Relaxed structures: Zn0.0625Cd0.9375Te/Cd0.125Mg0.875Te on CdTe(001)

Each layer is strained to the substrate's lattice, and an alloy is one quasirandom cell.

A superlattice of the two layers (Cd26Mg20Te48Zn2), relaxed in r2SCAN:
96
Lattice="9.232 0 0 0 9.232 0 0 0 38.5209" pbc="T T T"
Cd 0.002 4.623 0.739
Cd 4.613 4.624 0.759
Zn 0.004 9.226 0.769
Cd 4.615 9.226 0.761
Te 7.029 -0.001 2.28
Te 2.204 9.229 2.29
Te 2.304 4.62 2.382
Te 6.927 4.618 2.374
Cd 2.291 2.283 3.972
Cd 6.941 2.282 3.968
Cd 2.29 6.951 3.98
Cd 6.941 6.952 3.97
Te 4.617 2.302 5.596
Te 9.231 2.309 5.628
Te 4.618 6.932 5.6
Te 9.229 6.925 5.632
Cd 4.616 0.002 7.246
Cd -0.001 0.002 7.258
Cd 4.616 4.616 7.254
Cd 9.231 4.616 7.265
Te 2.309 0.001 8.882
Te 6.922 0.001 8.883
Te 2.301 4.617 8.911
Te 6.93 4.616 8.912
Cd 2.281 2.293 10.538
Cd 6.951 2.293 10.538
Cd 2.281 6.941 10.538
Cd 6.951 6.941 10.538
Te 4.616 2.306 12.132
Te 4.616 6.926 12.133
Te 0 2.203 12.225
Te 0 7.03 12.226
Zn -0.001 0.001 13.748
Cd -0.001 4.616 13.745
Cd 4.617 0.001 13.767
Cd 4.617 4.616 13.754
Te 2.198 0.002 15.277
Te 7.034 0.001 15.28
Te 2.308 4.614 15.375
Te 6.925 4.615 15.379
Cd 2.292 2.277 16.971
Cd 6.94 2.277 16.973
Cd 2.294 6.955 16.963
Cd 6.94 6.955 16.971
Te 0.001 2.329 18.636
Te 4.615 2.289 18.606
Te 0.005 6.898 18.627
Te 4.614 6.944 18.6
Mg 4.609 0 20.195
Mg 0.008 4.616 20.227
Mg 4.609 4.618 20.166
Cd 0.009 9.227 20.235
Te 2.324 4.618 21.791
Te 6.909 4.65 21.765
Te 2.35 9.23 21.838
Te 6.885 9.201 21.812
Mg 2.312 2.32 23.388
Cd 6.915 2.321 23.397
Mg 2.314 6.912 23.398
Mg 6.92 6.913 23.41
Te 0.03 2.31 25.003
Te 4.581 2.312 25.017
Te 0.003 6.922 24.978
Te 4.615 6.921 24.99
Mg 0.001 4.623 26.573
Mg 4.615 4.623 26.578
Mg 0.001 9.226 26.573
Mg 4.615 9.225 26.576
Te 6.923 -0.001 28.158
Te 2.309 4.617 28.153
Te 6.923 4.616 28.151
Te 2.309 9.231 28.161
Mg 2.318 2.312 29.737
Mg 6.914 2.311 29.737
Mg 2.319 6.92 29.736
Mg 6.914 6.92 29.738
Te 0.001 2.343 31.297
Te 4.616 2.323 31.338
Te 0.003 6.884 31.291
Te 4.614 6.909 31.334
Mg 4.609 -0.001 32.891
Mg 0.007 4.615 32.921
Cd 0.007 9.228 32.894
Mg 4.609 4.617 32.951
Te 2.288 4.617 34.536
Te 6.943 4.648 34.51
Te 2.337 9.23 34.513
Te 6.897 9.197 34.487
Mg 2.278 2.293 36.096
Cd 6.952 2.293 36.104
Mg 2.281 6.938 36.107
Mg 6.952 6.937 36.12
Te 4.614 6.924 37.632
Te 4.584 2.31 37.658
Te 0.004 7.039 37.735
Te 0.027 2.194 37.757
